Relaxed structures from a DFT study of TaF5 adsorbed on Si-terminated TaSi2(10-12)

They can include metastable forms and reference structures, such as a clean host or a free molecule. Learned potentials proposed many of the starting structures, and made any amorphous part.

A slab (F5Si60Ta28), relaxed in rev-vdW-DF2 with the first 45 atoms held:
93
Lattice="14.3049 0 0 -4.6427 10.6756 0 0 0 25" pbc="T T F"
Si 10.787 1.638 6
Si 6.519 2.264 6.038
Si -0.298 5.197 6
Si 9.74 5.822 6.038
Si 2.923 8.755 6
Si -1.344 9.381 6.038
Si 13.721 0.529 6.488
Si 2.636 4.087 6.488
Si 5.857 7.646 6.488
Ta 8.317 0.564 6.88
Si 4.068 1.101 6.86
Ta 11.538 4.123 6.88
Si 7.289 4.66 6.86
Ta 0.454 7.681 6.88
Si 10.509 8.218 6.86
Ta 0.257 3.004 7.31
Ta 3.478 6.563 7.31
Ta 6.698 10.121 7.31
Ta 1.67 0.107 7.74
Ta 4.891 3.665 7.74
Ta 8.112 7.224 7.74
Si 9.069 3.049 7.759
Si -2.015 6.607 7.759
Si 1.205 10.166 7.759
Si 12.182 1.921 8.132
Si 1.098 5.48 8.132
Si 4.319 9.038 8.132
Si 6.761 2.045 8.581
Si 2.493 2.671 8.62
Si 9.981 5.604 8.581
Si 5.714 6.229 8.62
Si -1.103 9.162 8.581
Si 8.935 9.788 8.62
Si 9.695 0.936 9.069
Si -1.389 4.494 9.069
Si 1.831 8.053 9.069
Si 0.042 1.508 9.442
Si 3.263 5.067 9.442
Si 6.483 8.625 9.442
Ta 4.291 0.971 9.461
Ta 7.512 4.53 9.461
Ta 10.733 8.088 9.461
Ta 10.536 3.411 9.891
Ta -0.548 6.97 9.891
Ta 2.672 10.528 9.891
Ta 11.952 0.516 10.307
Si 5.041 3.435 10.305
Ta 0.864 4.069 10.302
Si 8.294 7.001 10.333
Ta 4.08 7.632 10.292
Si -2.821 10.566 10.305
Si 8.176 2.332 10.693
Si 11.384 5.867 10.732
Si 0.32 9.454 10.682
Si 12.767 3.095 11.19
Si 5.904 5.997 11.184
Si 1.7 6.63 11.156
Si 4.917 10.201 11.17
Si 2.707 2.462 11.254
Si 9.15 9.564 11.252
Si 5.647 1.359 11.711
Si -2.22 8.499 11.702
Si 8.866 4.939 11.771
Ta 0.295 1.419 12.009
Ta 3.51 4.965 12.019
Ta 6.715 8.515 12.02
Si 10.413 1.913 12.194
Si -0.665 5.469 12.222
Si 2.554 9.037 12.193
Ta 3.328 0.235 12.381
Ta 6.533 3.783 12.372
Ta 9.739 7.378 12.498
Ta 7.91 0.895 12.825
Ta 0.085 8.05 12.799
Ta 11.142 4.451 12.927
Si 4.369 7.362 12.93
Si 12.217 0.218 12.953
Si 1.141 3.825 12.95
Si 4.153 2.666 13.242
Si 7.173 6.228 13.217
Si -3.696 9.856 13.223
Si -2.12 6.93 13.548
Si 12.77 2.56 13.577
Si 8.82 3.233 13.57
Si 1.711 6.226 13.556
Si 4.863 9.726 13.573
Si 1.009 10.425 13.609
F 9.346 7.08 14.763
F 10.924 4.854 15.164
Ta 10.935 6.709 15.943
F -3.276 8.523 16.353
F -1.803 6.289 16.861
F 9.68 6.052 17.172

A slab (F5Si60Ta28), relaxed in rev-vdW-DF2 with the first 45 atoms held:
93
Lattice="14.3049 0 0 -4.6427 10.6756 0 0 0 25" pbc="T T F"
Si 10.787 1.638 6
Si 6.519 2.264 6.038
Si -0.298 5.197 6
Si 9.74 5.822 6.038
Si 2.923 8.755 6
Si -1.344 9.381 6.038
Si 13.721 0.529 6.488
Si 2.636 4.087 6.488
Si 5.857 7.646 6.488
Ta 8.317 0.564 6.88
Si 4.068 1.101 6.86
Ta 11.538 4.123 6.88
Si 7.289 4.66 6.86
Ta 0.454 7.681 6.88
Si 10.509 8.218 6.86
Ta 0.257 3.004 7.31
Ta 3.478 6.563 7.31
Ta 6.698 10.121 7.31
Ta 1.67 0.107 7.74
Ta 4.891 3.665 7.74
Ta 8.112 7.224 7.74
Si 9.069 3.049 7.759
Si -2.015 6.607 7.759
Si 1.205 10.166 7.759
Si 12.182 1.921 8.132
Si 1.098 5.48 8.132
Si 4.319 9.038 8.132
Si 6.761 2.045 8.581
Si 2.493 2.671 8.62
Si 9.981 5.604 8.581
Si 5.714 6.229 8.62
Si -1.103 9.162 8.581
Si 8.935 9.788 8.62
Si 9.695 0.936 9.069
Si -1.389 4.494 9.069
Si 1.831 8.053 9.069
Si 0.042 1.508 9.442
Si 3.263 5.067 9.442
Si 6.483 8.625 9.442
Ta 4.291 0.971 9.461
Ta 7.512 4.53 9.461
Ta 10.733 8.088 9.461
Ta 10.536 3.411 9.891
Ta -0.548 6.97 9.891
Ta 2.672 10.528 9.891
Ta 11.942 0.518 10.302
Si 5.048 3.44 10.312
Ta 0.866 4.074 10.299
Si 8.265 7.009 10.308
Ta 4.084 7.636 10.301
Si -2.822 10.558 10.308
Si 8.183 2.323 10.722
Si 11.403 5.886 10.693
Si 0.315 9.445 10.697
Si 12.776 3.081 11.169
Si 5.932 6.017 11.237
Si 1.696 6.64 11.175
Si 4.91 10.237 11.216
Si 2.699 2.462 11.259
Si 9.145 9.583 11.258
Si 5.665 1.356 11.715
Si 8.888 4.938 11.671
Si -2.215 8.479 11.712
Ta 0.286 1.413 12.023
Ta 3.51 4.965 12.024
Ta 6.734 8.529 12.007
Si -0.678 5.485 12.205
Si 2.562 9.047 12.238
Si 10.393 1.936 12.251
Ta 3.32 0.232 12.373
Ta 6.549 3.806 12.385
Ta 9.766 7.358 12.384
Ta 11.142 4.489 12.841
Ta 0.049 8.024 12.835
Si 12.212 0.263 12.937
Ta 7.901 0.947 12.943
Si 1.126 3.822 12.94
Si 4.374 7.319 12.932
Si 4.169 2.661 13.235
Si 7.377 6.235 13.226
Si -3.71 9.785 13.242
Si 12.781 2.667 13.573
Si 8.855 3.449 13.604
Si 1.668 6.193 13.579
Si -2.217 6.876 13.62
Si 4.887 9.597 13.587
Si 0.944 10.409 13.59
F 8.05 1.112 15.18
F 10.638 0.881 15.861
F 3.023 9.283 16.085
Ta 4.505 10.45 16.23
F 5.6 9.092 16.884
F 8.591 0.661 17.783

A slab (F5Si60Ta28), relaxed in rev-vdW-DF2 with the first 45 atoms held:
93
Lattice="14.3049 0 0 -4.6427 10.6756 0 0 0 25" pbc="T T F"
Si 10.787 1.638 6
Si 6.519 2.264 6.038
Si -0.298 5.197 6
Si 9.74 5.822 6.038
Si 2.923 8.755 6
Si -1.344 9.381 6.038
Si 13.721 0.529 6.488
Si 2.636 4.087 6.488
Si 5.857 7.646 6.488
Ta 8.317 0.564 6.88
Si 4.068 1.101 6.86
Ta 11.538 4.123 6.88
Si 7.289 4.66 6.86
Ta 0.454 7.681 6.88
Si 10.509 8.218 6.86
Ta 0.257 3.004 7.31
Ta 3.478 6.563 7.31
Ta 6.698 10.121 7.31
Ta 1.67 0.107 7.74
Ta 4.891 3.665 7.74
Ta 8.112 7.224 7.74
Si 9.069 3.049 7.759
Si -2.015 6.607 7.759
Si 1.205 10.166 7.759
Si 12.182 1.921 8.132
Si 1.098 5.48 8.132
Si 4.319 9.038 8.132
Si 6.761 2.045 8.581
Si 2.493 2.671 8.62
Si 9.981 5.604 8.581
Si 5.714 6.229 8.62
Si -1.103 9.162 8.581
Si 8.935 9.788 8.62
Si 9.695 0.936 9.069
Si -1.389 4.494 9.069
Si 1.831 8.053 9.069
Si 0.042 1.508 9.442
Si 3.263 5.067 9.442
Si 6.483 8.625 9.442
Ta 4.291 0.971 9.461
Ta 7.512 4.53 9.461
Ta 10.733 8.088 9.461
Ta 10.536 3.411 9.891
Ta -0.548 6.97 9.891
Ta 2.672 10.528 9.891
Ta 11.949 0.523 10.304
Si 5.042 3.44 10.306
Ta 0.86 4.077 10.305
Si 8.271 6.998 10.311
Ta 4.084 7.632 10.303
Si -2.819 10.57 10.306
Si 8.18 2.315 10.686
Si 11.398 5.88 10.735
Si 0.318 9.445 10.692
Si 12.766 3.094 11.185
Si 5.921 6.019 11.233
Si 1.693 6.638 11.17
Si 4.917 10.203 11.177
Si 2.703 2.468 11.26
Si 9.144 9.585 11.252
Si 5.647 1.362 11.709
Si 8.908 4.91 11.746
Si -2.196 8.498 11.666
Ta 0.294 1.41 12.008
Ta 3.516 4.974 12.019
Ta 6.732 8.528 12.02
Si 10.398 1.949 12.23
Si -0.7 5.497 12.229
Si 2.543 9.034 12.205
Ta 3.324 0.24 12.38
Ta 6.536 3.794 12.369
Ta 9.766 7.371 12.386
Ta 7.906 0.899 12.821
Ta 0.053 8.036 12.835
Si 12.209 0.24 12.948
Si 1.126 3.835 12.941
Si 4.36 7.37 12.948
Ta 11.168 4.483 12.957
Si 4.167 2.675 13.235
Si 7.342 6.246 13.216
Si -3.694 9.796 13.222
Si 12.809 2.578 13.566
Si 8.778 3.253 13.627
Si 1.701 6.221 13.575
Si -2.24 7.032 13.606
Si 4.87 9.734 13.576
Si 0.998 10.428 13.61
F 11.209 4.738 15.17
F 8.746 5.501 15.944
F 10.567 2.224 15.977
Ta 9.689 3.884 16.219
F 8.214 3.08 17.026
F 10.662 4.417 17.728

A slab (F5Si60Ta28), relaxed in rev-vdW-DF2 with the first 45 atoms held:
93
Lattice="14.3049 0 0 -4.6427 10.6756 0 0 0 25" pbc="T T F"
Si 10.787 1.638 6
Si 6.519 2.264 6.038
Si -0.298 5.197 6
Si 9.74 5.822 6.038
Si 2.923 8.755 6
Si -1.344 9.381 6.038
Si 13.721 0.529 6.488
Si 2.636 4.087 6.488
Si 5.857 7.646 6.488
Ta 8.317 0.564 6.88
Si 4.068 1.101 6.86
Ta 11.538 4.123 6.88
Si 7.289 4.66 6.86
Ta 0.454 7.681 6.88
Si 10.509 8.218 6.86
Ta 0.257 3.004 7.31
Ta 3.478 6.563 7.31
Ta 6.698 10.121 7.31
Ta 1.67 0.107 7.74
Ta 4.891 3.665 7.74
Ta 8.112 7.224 7.74
Si 9.069 3.049 7.759
Si -2.015 6.607 7.759
Si 1.205 10.166 7.759
Si 12.182 1.921 8.132
Si 1.098 5.48 8.132
Si 4.319 9.038 8.132
Si 6.761 2.045 8.581
Si 2.493 2.671 8.62
Si 9.981 5.604 8.581
Si 5.714 6.229 8.62
Si -1.103 9.162 8.581
Si 8.935 9.788 8.62
Si 9.695 0.936 9.069
Si -1.389 4.494 9.069
Si 1.831 8.053 9.069
Si 0.042 1.508 9.442
Si 3.263 5.067 9.442
Si 6.483 8.625 9.442
Ta 4.291 0.971 9.461
Ta 7.512 4.53 9.461
Ta 10.733 8.088 9.461
Ta 10.536 3.411 9.891
Ta -0.548 6.97 9.891
Ta 2.672 10.528 9.891
Ta 11.957 0.506 10.292
Si 5.044 3.437 10.308
Ta 0.864 4.068 10.296
Si 8.293 7.008 10.338
Ta 4.082 7.632 10.299
Si -2.814 10.566 10.309
Si 8.18 2.325 10.693
Si 11.392 5.898 10.71
Si 0.312 9.439 10.693
Si 12.769 3.08 11.171
Si 5.908 5.995 11.195
Si 1.698 6.64 11.166
Si 4.907 10.203 11.172
Si 2.704 2.459 11.251
Si 9.146 9.563 11.342
Si 5.655 1.36 11.712
Si 8.857 4.93 11.741
Si -2.271 8.48 11.805
Ta 0.287 1.425 12.01
Ta 3.51 4.967 12.019
Ta 6.7 8.517 12.015
Si 10.388 1.926 12.192
Si -0.65 5.455 12.162
Si 2.543 9.039 12.207
Ta 3.339 0.232 12.375
Ta 6.541 3.778 12.379
Ta 9.736 7.328 12.508
Ta 7.915 0.918 12.838
Ta 11.142 4.452 12.832
Ta 0.053 8.024 12.827
Si 12.159 0.261 12.926
Si 1.142 3.814 12.944
Si 4.353 7.384 12.94
Si 4.149 2.661 13.239
Si 7.195 6.218 13.223
Si -3.659 9.923 13.315
Si 12.763 2.616 13.575
Si 8.873 3.304 13.624
Si 1.694 6.205 13.569
Si -2.118 6.755 13.597
Si 4.897 9.763 13.582
Si 1.004 10.425 13.608
F 9.377 7.472 14.715
F 8.239 9.87 15.505
Ta 9.919 9.067 15.883
F -2.628 8.364 15.954
F -3.811 10.641 16.698
F 9.246 7.993 17.266

A slab (F5Si60Ta28), relaxed in rev-vdW-DF2 with the first 45 atoms held:
93
Lattice="14.3049 0 0 -4.6427 10.6756 0 0 0 25" pbc="T T F"
Si 10.787 1.638 6
Si 6.519 2.264 6.038
Si -0.298 5.197 6
Si 9.74 5.822 6.038
Si 2.923 8.755 6
Si -1.344 9.381 6.038
Si 13.721 0.529 6.488
Si 2.636 4.087 6.488
Si 5.857 7.646 6.488
Ta 8.317 0.564 6.88
Si 4.068 1.101 6.86
Ta 11.538 4.123 6.88
Si 7.289 4.66 6.86
Ta 0.454 7.681 6.88
Si 10.509 8.218 6.86
Ta 0.257 3.004 7.31
Ta 3.478 6.563 7.31
Ta 6.698 10.121 7.31
Ta 1.67 0.107 7.74
Ta 4.891 3.665 7.74
Ta 8.112 7.224 7.74
Si 9.069 3.049 7.759
Si -2.015 6.607 7.759
Si 1.205 10.166 7.759
Si 12.182 1.921 8.132
Si 1.098 5.48 8.132
Si 4.319 9.038 8.132
Si 6.761 2.045 8.581
Si 2.493 2.671 8.62
Si 9.981 5.604 8.581
Si 5.714 6.229 8.62
Si -1.103 9.162 8.581
Si 8.935 9.788 8.62
Si 9.695 0.936 9.069
Si -1.389 4.494 9.069
Si 1.831 8.053 9.069
Si 0.042 1.508 9.442
Si 3.263 5.067 9.442
Si 6.483 8.625 9.442
Ta 4.291 0.971 9.461
Ta 7.512 4.53 9.461
Ta 10.733 8.088 9.461
Ta 10.536 3.411 9.891
Ta -0.548 6.97 9.891
Ta 2.672 10.528 9.891
Ta 11.953 0.519 10.303
Si 5.048 3.439 10.305
Ta 0.866 4.067 10.291
Si 8.28 6.998 10.32
Ta 4.078 7.634 10.292
Si -2.807 10.573 10.311
Si 8.18 2.328 10.693
Si 11.39 5.871 10.686
Si 0.326 9.44 10.684
Si 12.769 3.084 11.165
Si 5.896 5.992 11.198
Si 1.698 6.639 11.166
Si 4.913 10.206 11.172
Si 2.709 2.469 11.252
Si 9.093 9.561 11.315
Si 5.671 1.366 11.699
Si 8.853 4.927 11.743
Si -2.202 8.455 11.719
Ta 0.289 1.439 12.003
Ta 3.505 4.962 12.021
Ta 6.702 8.51 12.02
Si 10.39 1.923 12.207
Si -0.661 5.469 12.2
Si 2.547 9.04 12.197
Ta 3.367 0.239 12.348
Ta 6.545 3.779 12.375
Ta 9.757 7.33 12.439
Ta 7.918 0.914 12.836
Ta 11.134 4.466 12.825
Ta 0.072 8.04 12.82
Si 1.13 3.826 12.938
Si 4.343 7.374 12.931
Si 12.171 0.265 12.951
Si 4.168 2.663 13.232
Si 7.195 6.216 13.215
Si -3.583 9.93 13.173
Si 12.778 2.647 13.572
Si 8.878 3.307 13.63
Si 1.692 6.205 13.565
Si -2.183 6.855 13.593
Si 4.875 9.739 13.578
Si 1.017 10.434 13.609
F 9.19 7.531 14.646
F -3.585 9.638 14.905
Ta 10.816 7.615 15.803
F 10.676 5.918 16.529
F -1.939 8.209 16.65
F 9.686 8.545 16.99
